Relaxed structures: amorphous SiO2/HfO2 with an oxide layer of 50% Nb and 50% Pm

Each slab has the added oxide between SiO2 below and HfO2 above. Learned potentials melted, quenched and relaxed it. DFT then relaxed only its middle, for up to 12 steps.

A slab (Hf24Nb4O112Pm4Si24), relaxed in r2SCAN:
168
Lattice="10.5 0 0 0 10.5 0 0 0 30" pbc="T T F"
O 7.79 6.24 5.426
O 10.41 6.859 5.416
O 4.939 6.402 5.478
O 6.233 4.165 5.651
O 9.533 4.225 5.756
O 2.525 7.428 5.801
O 0.733 9.463 5.787
O 2.498 0.951 5.966
O 7.831 2.153 6.048
Si 6.339 5.727 5.981
Si 9.263 5.832 6.009
O 10.414 1.648 6.073
Si 0.988 7.881 6.136
O 5.089 1.95 6.21
Si 1.001 0.464 6.414
Si 6.422 2.822 6.519
Si 9.294 2.764 6.482
Si 3.802 6.824 6.593
Si 3.625 1.691 6.878
O 2.949 3.075 7.364
O 3.467 5.588 7.626
O 6.349 5.993 7.588
O 9.305 6.053 7.633
O 4.55 7.909 7.558
O 0.857 7.606 7.739
O 0.977 0.293 8.02
O 1.061 4.887 7.976
O 3.947 0.714 8.111
O 9.174 3.035 8.106
O 6.599 3.22 8.106
O 7.126 8.416 8.063
Si 2.572 4.368 8.239
Si 5.906 7.375 8.293
Si 0.24 6.236 8.369
O 9.079 9.995 8.751
O 6.504 0.295 8.856
Si 7.905 3.385 9.083
Si 7.565 9.588 9.082
Si 0.072 10.341 9.325
Si 4.985 0.523 9.357
O 2.94 3.947 9.744
O 7.876 4.881 9.748
O 5.53 7.236 9.853
O 0.396 6.376 9.954
O 4.543 9.707 10.25
O 0.289 1.117 10.299
O 8.084 2.389 10.334
O 0.265 8.989 10.251
O 5.06 1.751 10.409
O 7.108 9.122 10.621
Si 5.574 8.531 10.841
Si 10.395 7.56 10.979
Si 7.967 5.584 11.236
O 8.864 6.965 11.207
Si 2.868 3.897 11.341
Si 0.583 1.655 11.814
O 1.458 3.121 11.787
Si 8.291 2.787 11.899
O 2.766 5.381 11.933
Si 5.244 2.07 12.008
O 6.588 5.814 11.973
O 4.247 3.401 12.103
O 8.763 4.369 12.085
O 4.9 8.168 12.255
O 9.596 1.981 12.449
O 0.668 7.492 12.363
O 6.783 2.476 12.478
O 1.468 0.607 12.601
O 4.665 0.899 12.913
Pm 3.199 9.786 12.916
Pm 0.911 5.473 13.228
Pm 4.74 5.973 13.175
O 2.634 5.991 14.526
O 5.908 4.459 14.705
O 10.311 4.034 14.881
O 2.416 9.188 14.986
O 6.51 10.043 14.969
O 4.954 7.66 15.147
O 10.126 9.392 15.27
O 9.815 6.635 15.472
Si 6.005 8.674 15.804
Si 1.119 9.585 15.839
O 7.703 2.305 15.927
Nb 6.259 3.795 16.285
Nb 9.92 5.004 16.284
Pm 2.998 7.073 16.311
O 7.349 7.891 16.256
Nb 6.732 0.82 16.352
O 5.291 2.136 16.452
Hf 9.281 8.268 16.657
O 1.23 0.371 16.837
O 8.051 4.714 16.927
O 5.261 9.598 16.996
O 1.177 5.245 17.073
O 1.092 8.385 17.057
O 8.241 10.239 17.12
O 4.892 4.96 17.183
O 9.43 6.672 18.32
O 6.464 0.925 18.57
Hf 1.472 10.04 18.612
O 6.48 3.647 18.731
O 3.16 6.12 18.722
O 3.152 8.758 18.683
O 3.134 0.759 18.788
O 10.046 3.916 18.788
O 9.913 9.225 18.779
O 3.122 3.607 18.883
O 6.436 6.11 18.897
Hf 1.489 4.85 18.969
Hf 8.194 5.063 19.026
O 6.564 8.871 19.036
Hf 4.794 10.081 18.985
Nb 4.797 4.976 19.099
Hf 8.102 10.152 19.112
O 0.955 1.2 19.878
O 8.418 1.292 20.21
Hf 3.011 2.151 20.238
Hf 6.505 2.313 20.23
O 1.132 6.399 20.219
Hf 9.971 7.656 20.19
Hf 10.042 2.542 20.326
Hf 2.978 7.553 20.289
Hf 6.515 7.468 20.403
O 4.846 1.153 20.507
O 4.714 6.348 20.584
O 8.331 6.418 20.588
O 4.859 3.699 20.701
O 8.227 3.741 20.723
O 1.31 8.902 20.658
O 1.318 3.619 20.764
O 4.7 8.899 20.751
O 8.328 8.942 20.811
O 3.032 2.524 22.407
O 6.53 2.523 22.407
O 10.031 2.523 22.408
O 3.029 7.774 22.408
O 6.531 7.774 22.41
O 10.031 7.774 22.41
O 3.034 5.049 22.6
O 6.53 5.048 22.603
O 10.032 5.047 22.606
O 3.032 10.299 22.603
O 6.533 10.298 22.602
O 10.03 10.298 22.607
Hf 1.282 3.935 22.891
Hf 4.782 3.934 22.892
Hf 8.28 3.935 22.892
Hf 1.281 9.184 22.894
Hf 4.781 9.186 22.892
Hf 8.281 9.184 22.896
Hf 3.033 1.271 23.99
Hf 6.532 1.269 23.99
Hf 10.031 1.27 23.992
Hf 3.033 6.519 23.99
Hf 6.531 6.519 23.992
Hf 10.032 6.519 23.992
O 1.282 0.122 24.417
O 4.783 0.123 24.416
O 8.28 0.122 24.421
O 1.282 2.561 24.361
O 4.781 2.563 24.363
O 8.277 2.562 24.362
O 1.284 5.37 24.416
O 4.782 5.372 24.419
O 8.28 5.373 24.416
O 1.281 7.809 24.365
O 4.777 7.813 24.362
O 8.281 7.812 24.368

A slab (Hf24Nb4O112Pm4Si24), relaxed in r2SCAN:
168
Lattice="10.5 0 0 0 10.5 0 0 0 30" pbc="T T F"
O 8.519 3.264 5.534
O 7.074 5.351 5.463
O 4.987 6.878 5.623
O 9.658 9.838 5.655
O 0.181 1.954 5.803
O 0.359 4.674 5.815
O 10.15 7.222 5.826
O 5.812 2.971 5.901
O 3.707 4.437 5.938
O 2.232 6.563 5.893
O 7.643 7.976 5.904
Si 7.146 3.866 6.132
Si 6.57 6.749 6.114
Si 9.993 3.36 6.226
Si 3.713 6.039 6.286
Si 9.18 8.419 6.33
Si 0.732 6.16 6.394
Si 0.029 0.477 6.454
O 3.584 1.677 6.546
Si 4.358 3.107 6.635
O 1.559 10.446 6.662
Si 2.772 0.63 7.505
O 6.54 6.491 7.702
O 9.819 3.483 7.837
O 7.267 3.893 7.756
O 9.779 0.637 7.899
O 3.912 6.239 7.89
O 9.44 8.628 7.949
O 0.684 6.24 8.024
O 3.672 9.899 8.106
O 4.418 3.445 8.205
O 2.139 1.494 8.733
Si 8.556 4.02 8.711
Si 5.299 6.483 8.714
O 8.817 5.601 9.034
Si 9.726 9.904 8.975
O 5.308 8.006 9.238
Si 10.359 6.002 9.431
Si 4.313 9.26 9.435
Si 4.31 3.951 9.72
O 5.191 5.361 9.889
O 8.411 9.831 9.935
O 2.71 3.788 9.999
O 0.494 9.742 9.984
O 8.558 3.186 10.075
Si 2.029 2.283 10.153
O 3.107 8.665 10.307
O 5.143 10.34 10.318
O 0.192 4.758 10.437
O 0.097 7.267 10.382
O 0.509 2.28 10.69
O 5.036 3.097 10.886
Si 9.907 3.435 10.985
Si 0.391 8.623 11.205
O 2.924 1.589 11.324
O 7.406 7.562 11.27
Si 8.085 9.007 11.322
Si 3.197 8.146 11.844
Si 5.502 10.259 11.908
Si 4.204 2.295 12.047
O 3.745 6.695 12.095
O 9.555 8.95 12.094
O 7.054 9.96 12.144
O 1.638 8.5 12.248
Pm 5.981 6.298 12.389
O 9.336 3.459 12.462
O 4.478 9.089 12.533
O 5.168 1.153 12.623
O 3.834 3.307 13.223
O 7.268 4.855 13.687
Si 8.533 3.81 13.846
O 5.657 7.349 14.44
O 8.125 2.479 14.636
O 9.729 4.669 14.612
O 3.143 10.007 14.558
O 6.103 10.166 14.734
Si 3.798 3.488 14.858
Nb 4.708 9.018 14.924
O 3.085 4.959 14.978
O 2.902 2.316 15.527
O 5.305 3.413 15.463
Pm 6.408 5.62 15.931
O 8.577 6.96 15.926
O 3.45 7.703 15.931
Pm 9.79 8.86 15.926
Pm 6.722 1.477 16.001
O 0.754 7.019 15.998
Hf 2.744 0.517 16.26
Nb 9.848 5.532 16.251
Nb 2.603 6.155 16.398
O 4.516 10.09 16.721
O 1.028 10.157 16.715
O 8.241 4.511 16.815
O 1.04 4.682 16.818
O 8.153 10.177 16.857
O 4.372 5.463 17.095
O 9.805 8.655 18.316
O 2.829 0.859 18.375
O 9.801 5.914 18.445
O 2.363 6.252 18.402
O 6.416 0.729 18.456
O 6.343 3.378 18.462
O 6.499 5.928 18.522
O 6.391 8.728 18.515
O 2.833 8.854 18.647
O 9.77 0.608 18.727
O 9.867 3.408 18.652
O 2.902 3.62 18.668
Hf 4.642 9.824 18.816
Hf 1.031 9.891 18.825
Nb 8.077 9.905 18.755
Hf 8.113 4.522 18.881
Hf 1.079 4.553 18.9
Hf 4.716 4.57 18.86
Hf 9.833 7.228 20.003
Hf 6.388 7.271 20.022
Hf 6.343 1.985 20.07
Hf 9.864 2.021 20.118
Hf 2.874 2.059 20.063
Hf 2.785 7.349 20.059
O 8.15 8.411 20.169
O 4.63 8.334 20.256
O 0.989 8.394 20.265
O 4.586 0.565 20.447
O 1.126 3.093 20.382
O 4.648 3.086 20.373
O 8.059 3.078 20.357
O 4.527 5.857 20.41
O 7.979 0.518 20.465
O 1.171 0.595 20.484
O 1.044 5.85 20.524
O 8.139 5.859 20.512
O 2.832 1.721 22.172
O 6.337 1.718 22.171
O 9.834 1.721 22.175
O 2.831 6.972 22.173
O 6.336 6.969 22.169
O 9.837 6.97 22.169
O 2.835 4.443 22.368
O 6.335 4.441 22.362
O 9.836 4.441 22.37
O 2.834 9.694 22.37
O 6.336 9.69 22.365
O 9.834 9.693 22.365
Hf 1.083 0.308 22.657
Hf 4.586 0.306 22.654
Hf 8.085 0.308 22.655
Hf 1.085 5.558 22.657
Hf 4.585 5.557 22.653
Hf 8.086 5.556 22.651
Hf 2.835 2.97 23.757
Hf 6.335 2.971 23.754
Hf 9.834 2.97 23.761
Hf 2.834 8.22 23.758
Hf 6.335 8.219 23.754
Hf 9.834 8.219 23.755
O 1.085 1.676 24.132
O 4.584 1.674 24.126
O 8.085 1.675 24.131
O 1.083 6.925 24.131
O 4.587 6.923 24.127
O 8.086 6.925 24.124
O 1.085 4.118 24.184
O 4.586 4.116 24.18
O 8.081 4.118 24.182
O 1.082 9.368 24.183
O 4.586 9.365 24.181
O 8.084 9.367 24.182

A slab (Hf24Nb4O112Pm4Si24), relaxed in r2SCAN:
168
Lattice="10.5 0 0 0 10.5 0 0 0 30" pbc="T T F"
O 1.726 0.815 5.466
O 8.563 4.352 5.519
O 8.873 7.211 5.599
O 9.904 9.843 5.587
O 4.494 1.259 5.665
O 7.326 1.817 5.79
O 9.898 2.016 5.824
O 2.766 3.223 5.847
Si 0.227 0.651 6.128
O 5.592 3.574 6.071
O 6.58 5.995 6.128
Si 2.967 1.622 6.158
Si 8.563 2.838 6.205
Si 8.208 5.837 6.175
Si 5.797 2.002 6.332
O 1.761 5.754 6.352
Si 9.53 8.482 6.415
Si 2.728 4.519 6.801
Si 5.654 4.928 6.936
O 0.451 7.987 6.968
O 4.114 5.325 7.062
Si 1.43 6.865 7.503
O 8.553 8.902 7.628
O 0.432 0.506 7.744
O 8.64 5.703 7.746
O 2.876 1.287 7.752
O 8.455 3.114 7.819
O 5.712 1.647 7.903
O 2.737 7.598 8.133
O 2.188 3.916 8.216
O 6.353 4.644 8.383
Si 7.969 4.474 8.593
Si 1.719 0.686 8.727
O 0.811 6.047 8.755
O 6.681 10.021 9.046
Si 8.082 9.222 9.125
Si 6.626 1.174 9.23
O 2.478 9.909 9.339
Si 1.48 4.761 9.447
O 8.227 1.487 9.537
Si 2.997 8.391 9.573
O 7.885 7.694 9.712
O 0.713 1.365 9.851
O 9.368 9.814 9.921
O 4.582 8.267 10.012
Si 9.646 0.894 10.168
O 8.193 4.312 10.155
O 0.239 4.328 10.409
O 2.757 4.909 10.428
O 5.877 1.873 10.516
O 2.212 7.941 10.955
Si 9.365 4.659 11.225
Si 7.562 7.109 11.18
O 6.051 6.352 11.305
Si 5.323 7.884 11.431
O 9.608 1.162 11.731
O 2.397 2.486 11.67
O 8.845 6.187 11.651
Si 2.872 4.011 11.767
O 6.83 8.483 11.836
Si 5.388 2.366 11.987
O 4.533 3.876 12.041
O 9.413 3.657 12.486
Si 2.625 8.5 12.46
O 4.487 1.214 12.627
O 4.241 8.161 12.578
O 2.306 10.077 12.589
O 1.959 4.759 12.853
Si 9.775 2.12 12.992
O 6.497 2.992 13.03
Nb 2.624 1.385 13.306
O 0.702 1.982 13.748
O 1.949 7.685 13.693
Nb 5.675 4.738 13.811
O 8.646 1.49 13.982
O 7.296 5.76 13.954
O 4.143 5.641 14.269
O 3.295 2.837 14.357
Hf 1.989 5.87 14.405
O 10.201 6.085 14.44
Si 8.71 5.517 14.837
O 2.794 0.418 15.111
Nb 7.392 2.244 15.145
O 8.771 3.913 15.081
O 5.951 1.182 15.414
O 5.935 3.838 15.406
O 10.411 9.844 15.809
Pm 4.157 2.241 16.28
O 1.508 5.42 16.338
O 8.511 6.165 16.314
Nb 1.467 10.49 16.415
Pm 0.027 3.494 16.62
Pm 10.426 7.55 16.561
O 8.216 1.938 16.739
O 1.727 1.957 16.909
O 2.119 8.81 16.874
O 3.585 3.617 18.352
O 9.053 3.641 18.39
Pm 7.602 5.548 18.422
O 9.028 7.666 18.399
O 1.061 0.114 18.534
O 3.558 0.328 18.463
O 6.326 3.505 18.476
O 6.369 0.248 18.62
O 8.871 0.173 18.637
O 1.053 7.138 18.601
O 3.564 7.165 18.619
O 6.335 7.486 18.615
O 1.085 3.767 18.713
Hf 7.712 1.938 18.833
Hf 2.405 5.457 18.892
Hf 2.477 8.902 18.943
Hf 2.352 1.986 19.003
Hf 7.629 9.071 19.064
Hf 5.005 0.28 20.112
Hf 5.078 3.704 20.07
Hf 5.029 7.184 20.112
Hf 10.209 7.273 20.149
Hf 10.211 0.211 20.151
Hf 10.164 3.815 20.166
O 9.126 5.562 20.169
O 9.109 2.019 20.347
O 3.839 5.363 20.28
O 3.927 9.015 20.317
O 3.863 2.014 20.371
O 6.321 5.465 20.51
O 1.155 8.964 20.542
O 9.075 8.993 20.545
O 1.113 1.909 20.575
O 6.41 1.978 20.573
O 1.164 5.506 20.579
O 6.385 9.039 20.65
O 10.487 3.733 22.249
O 5.233 0.234 22.256
O 10.484 0.233 22.25
O 5.237 3.733 22.256
O 5.234 7.236 22.256
O 10.485 7.235 22.251
O 2.516 3.734 22.449
O 2.513 7.234 22.45
O 2.512 0.235 22.45
O 7.762 0.235 22.453
O 7.764 3.735 22.453
O 7.762 7.237 22.454
Hf 1.401 1.985 22.733
Hf 6.651 1.986 22.741
Hf 1.403 5.483 22.734
Hf 6.652 5.485 22.74
Hf 1.4 8.984 22.734
Hf 6.649 8.986 22.743
Hf 3.984 0.234 23.84
Hf 9.238 0.234 23.837
Hf 3.987 3.733 23.84
Hf 9.239 3.734 23.837
Hf 3.985 7.233 23.84
Hf 9.238 7.235 23.837
O 0.033 1.985 24.205
O 5.282 1.984 24.213
O 0.034 5.482 24.205
O 5.282 5.484 24.21
O 0.033 8.985 24.208
O 5.281 8.984 24.215
O 2.84 1.985 24.263
O 8.092 1.985 24.266
O 2.841 5.484 24.264
O 8.094 5.487 24.265
O 2.84 8.984 24.262
O 8.093 8.986 24.266

A slab (Hf24Nb4O112Pm4Si24), relaxed in r2SCAN:
168
Lattice="10.5 0 0 0 10.5 0 0 0 30" pbc="T T F"
O 9.453 1.031 5.494
O 2.692 1.472 5.507
O 0.976 9.902 5.486
O 3.265 4.152 5.729
O 9.105 8.671 5.693
O 3.424 9.337 5.679
O 4.354 6.725 5.752
O 8.498 3.562 5.876
Si 9.963 10.041 6.006
O 0.69 3.065 6.125
Si 2.359 10.477 6.101
O 5.934 4.643 6.164
O 8.193 6.123 6.22
Si 9.647 2.476 6.289
Si 2.338 2.895 6.257
Si 4.397 5.188 6.367
Si 4.208 8.184 6.499
Si 7.524 4.675 6.604
Si 8.807 7.499 6.826
O 5.645 8.907 6.778
O 9.979 10.101 7.628
O 2.252 0.192 7.734
O 10.143 7.243 7.689
O 2.799 2.696 7.813
O 9.347 2.107 7.852
O 3.961 5.355 7.936
O 3.351 7.867 7.852
O 7.769 8.031 7.933
O 7.481 0.161 7.98
Si 6.704 9.219 7.963
O 7.533 4.379 8.191
Si 9.003 0.622 8.409
Si 2.952 1.328 8.678
Si 3.072 6.487 8.688
O 1.5 6.109 8.821
O 4.458 0.77 8.942
Si 0.026 6.74 9.147
O 5.864 9.048 9.309
O 9.62 5.451 9.55
Si 8.093 4.909 9.646
O 9.429 0.341 9.909
O 2.029 1.449 9.964
O 10.269 8.039 10.142
Si 4.991 10.142 10.099
O 3.575 6.671 10.218
O 7.333 6.138 10.426
O 7.919 3.597 10.603
Si 9.936 9.531 10.769
O 3.857 9.226 10.856
O 6.061 0.209 11.19
Si 1.561 0.988 11.439
Si 3.981 7.686 11.4
O 0.831 10.011 11.431
O 8.602 9.496 11.714
O 5.514 7.427 11.816
Si 6.738 6.392 11.93
O 0.59 2.051 12.085
O 3.004 0.886 12.199
Si 7.338 10.445 12.187
Nb 7.511 3.4 12.445
O 6.273 4.891 12.39
O 7.713 1.484 12.581
O 3.134 7.307 12.768
O 8.945 4.166 13.084
O 7.702 7.064 13.077
O 6.929 9.606 13.507
O 1.596 5.102 13.614
Si 3.479 1.175 13.7
O 4.617 2.384 13.675
Pm 0.37 3.145 13.925
Si 7.444 8.224 14.232
Nb 2.828 6.182 14.292
O 4.084 10.267 14.296
O 2.217 1.706 14.551
O 6.673 3.601 14.694
O 4.196 4.879 14.72
Si 4.995 3.425 14.885
O 8.982 2.172 15.099
O 6.174 7.757 15.157
O 8.591 8.457 15.353
O 3.673 7.629 15.583
Si 7.978 3.271 15.769
Nb 4.83 9.277 15.768
O 1.538 6.445 15.914
O 6.351 10.402 15.98
O 0.458 9.839 16.148
O 8.79 4.61 16.177
O 4.631 2.73 16.283
O 0.865 3.457 16.263
Pm 8.726 0.245 16.409
Pm 1.796 1.163 16.737
O 3.976 0.047 16.942
O 7.239 2.541 16.98
Pm 7.422 6.611 17.043
Hf 0.611 8.126 17.013
Nb 0.341 4.974 17.171
O 9.779 6.621 17.231
Hf 5.649 1.297 17.36
Hf 3.668 6.718 17.499
O 5.204 8.25 17.638
O 5.264 5.515 17.758
O 10.29 1.171 17.911
O 2.367 8.312 17.911
O 2.159 5.328 18.059
O 7.36 0.437 18.268
O 7.537 4.999 18.832
O 2.252 1.446 18.929
O 10.48 4.491 18.941
O 7.546 8.055 18.875
O 0.133 8.448 19.022
O 5.213 1.472 19.324
O 3.839 7.029 19.547
Hf 5.606 4.842 19.663
Hf 5.555 8.339 19.666
Hf 0.167 1.258 19.808
O 3.846 3.917 19.911
Hf 2.043 4.68 20.031
Hf 2.134 8.337 19.968
O 3.885 9.592 20.04
Hf 7.438 1.202 20.074
O 9.078 2.51 20.105
Hf 8.945 8.326 20.226
Hf 3.51 1.026 20.289
Hf 8.745 4.561 20.259
O 9.164 10.419 20.314
O 6.652 3.251 20.601
O 9.253 6.44 20.639
O 6.117 6.554 20.625
O 1.194 2.979 20.692
O 1.467 6.536 20.651
O 6.494 9.911 20.676
O 1.412 10.18 20.661
O 2.575 1.292 22.256
O 7.826 1.291 22.258
O 2.575 4.786 22.255
O 7.824 4.788 22.259
O 2.574 8.291 22.252
O 7.823 8.289 22.257
O 5.297 1.287 22.446
O 5.295 8.285 22.449
O 0.047 1.294 22.453
O 0.045 4.79 22.45
O 5.297 4.784 22.451
O 0.046 8.291 22.452
Hf 1.165 3.042 22.741
Hf 6.415 3.036 22.739
Hf 1.16 6.54 22.736
Hf 6.411 6.535 22.74
Hf 1.161 10.042 22.738
Hf 6.412 10.037 22.739
Hf 3.829 1.285 23.84
Hf 9.078 1.291 23.843
Hf 3.826 4.783 23.84
Hf 9.077 4.788 23.843
Hf 3.824 8.285 23.837
Hf 9.074 8.289 23.842
O 2.534 3.04 24.216
O 7.783 3.039 24.216
O 2.53 6.541 24.207
O 7.779 6.542 24.215
O 2.531 10.037 24.212
O 7.781 10.039 24.214
O 4.976 3.032 24.265
O 10.226 3.042 24.269
O 4.971 6.534 24.264
O 10.222 6.538 24.265
O 4.973 10.036 24.261
O 10.223 10.041 24.264

A slab (Hf24Nb4O112Pm4Si24), relaxed in r2SCAN:
168
Lattice="10.5 0 0 0 10.5 0 0 0 30" pbc="T T F"
O 9.097 1.572 5.343
O 8.231 4.339 5.432
O 7.171 6.848 5.433
O 8.261 9.441 5.489
O 0.413 10.182 5.732
Si 9.341 0.075 5.994
Si 8.939 3.014 6.135
O 5.529 4.785 6.104
Si 7.1 5.345 6.114
Si 7.196 8.347 6.121
O 5.653 8.899 6.139
O 3.192 10.084 6.084
O 5.599 0.946 6.317
O 10.487 3.394 6.646
O 2.897 3.779 6.556
Si 4.717 10.113 6.704
Si 1.708 10.411 6.716
O 1.726 1.472 7.155
O 7.702 2.66 7.159
Si 1.526 3.075 7.22
Si 4.393 4.19 7.162
Si 6.295 1.896 7.456
O 9.164 0.213 7.612
O 7.541 5.536 7.673
O 7.702 8.119 7.651
O 5.116 2.912 7.858
O 1.435 9.415 7.972
O 4.487 10.1 8.313
O 4.138 5.215 8.395
O 6.744 0.899 8.647
Si 7.386 6.855 8.617
O 1.603 3.578 8.753
Si 8.28 0.438 8.932
O 5.848 6.997 9.116
Si 1.74 9.281 9.568
O 8.931 1.681 9.749
Si 4.957 5.783 9.686
Si 4.577 9.695 9.869
O 8.087 7.205 10.018
O 3.245 8.749 9.964
O 8.38 9.731 9.968
O 1.664 0.319 10.088
Si 1.505 3.561 10.371
O 6.033 4.77 10.384
O 0.722 8.309 10.36
O 5.936 9.079 10.477
O 4.288 0.562 10.685
Si 7.479 8.622 10.675
O 4.052 6.319 10.89
O 2.622 2.55 10.951
O 0.06 3.209 10.969
O 1.872 4.992 10.997
Si 2.77 0.957 11.095
Si 9.167 2.402 11.163
O 8.027 3.538 11.464
Si 6.811 4.519 11.788
Si 2.853 5.904 11.887
Si 0.606 7.889 11.947
O 9.896 6.782 12.103
O 7.749 8.414 12.244
O 2.01 7.171 12.393
O 2.498 0.305 12.536
O 9.175 1.54 12.52
O 7.437 5.812 12.562
O 5.781 3.815 12.841
Si 8.462 7.058 12.81
O 0.264 9.112 12.907
O 3.515 5.176 13.198
O 3.46 2.579 13.576
Si 4.38 3.878 13.667
Hf 2.446 1.041 14.308
O 8.712 7.382 14.39
Pm 9.224 2.568 14.458
O 0.565 1.384 14.797
O 9.772 4.654 14.902
Pm 10.346 9.513 14.977
O 4.794 3.871 15.262
O 0.666 7.385 15.278
O 2.31 9.868 15.489
Nb 9.709 6.257 15.754
O 5.753 7.995 15.936
O 3.471 1.587 16.149
O 6.125 1.777 16.295
Si 4.718 2.664 16.345
O 8.155 9.825 16.293
O 8.869 2.071 16.77
O 8.168 6.683 16.82
Pm 2.19 7.401 16.978
Nb 7.064 8.249 16.988
Nb 7.5 0.913 17.337
Hf 2.508 0.133 17.392
O 0.256 6.057 17.373
O 0.683 9.516 17.386
O 4.178 6.191 17.675
O 4.458 3.269 17.787
O 3.472 9.062 17.976
O 6.338 9.859 18.02
O 8.95 0.494 18.879
Pm 10.147 2.627 18.922
O 6.435 7.587 18.937
O 1.338 0.845 18.998
O 6.728 1.619 19.007
O 4.036 0.818 19.141
O 9.006 4.564 19.095
O 9.159 7.856 19.114
O 1.155 4.387 19.18
O 6.374 4.439 19.191
Nb 5.145 5.97 19.16
O 1.262 7.729 19.191
Hf 10.335 9.486 19.31
Hf 10.349 6.043 19.416
Hf 4.915 9.365 19.471
Hf 5.033 2.742 19.606
O 4 4.75 20.097
O 4.139 7.452 20.088
Hf 2.46 0.869 20.725
Hf 7.756 0.857 20.716
Hf 7.751 4.41 20.715
Hf 7.768 7.809 20.713
O 8.813 2.552 20.772
Hf 2.227 4.165 20.807
Hf 2.366 7.952 20.833
O 8.836 9.598 20.949
O 3.537 2.529 20.968
O 8.955 6.155 21.024
O 6.283 9.622 21.018
O 3.517 9.656 20.989
O 1.007 9.593 21.079
O 1.036 2.507 21.173
O 1.275 6.083 21.182
O 6.382 6.139 21.167
O 6.309 2.631 21.25
O 2.206 0.844 22.854
O 7.458 0.852 22.86
O 2.208 4.348 22.855
O 7.458 4.342 22.86
O 2.207 7.846 22.859
O 7.457 7.846 22.859
O 4.93 0.848 23.049
O 10.179 0.846 23.049
O 4.93 4.345 23.053
O 10.18 4.348 23.051
O 4.931 7.846 23.054
O 10.179 7.847 23.053
Hf 0.794 2.597 23.335
Hf 6.047 2.596 23.346
Hf 0.795 6.098 23.341
Hf 6.044 6.095 23.343
Hf 0.795 9.597 23.339
Hf 6.045 9.598 23.341
Hf 3.458 0.845 24.439
Hf 8.71 0.846 24.444
Hf 3.458 4.344 24.441
Hf 8.71 4.345 24.444
Hf 3.459 7.845 24.443
Hf 8.709 7.846 24.443
O 2.164 2.597 24.809
O 7.415 2.599 24.823
O 2.164 6.097 24.816
O 7.415 6.098 24.816
O 2.164 9.6 24.814
O 7.415 9.6 24.814
O 4.605 2.594 24.868
O 9.858 2.595 24.864
O 4.606 6.095 24.867
O 9.856 6.096 24.867
O 4.605 9.596 24.865
O 9.856 9.597 24.867
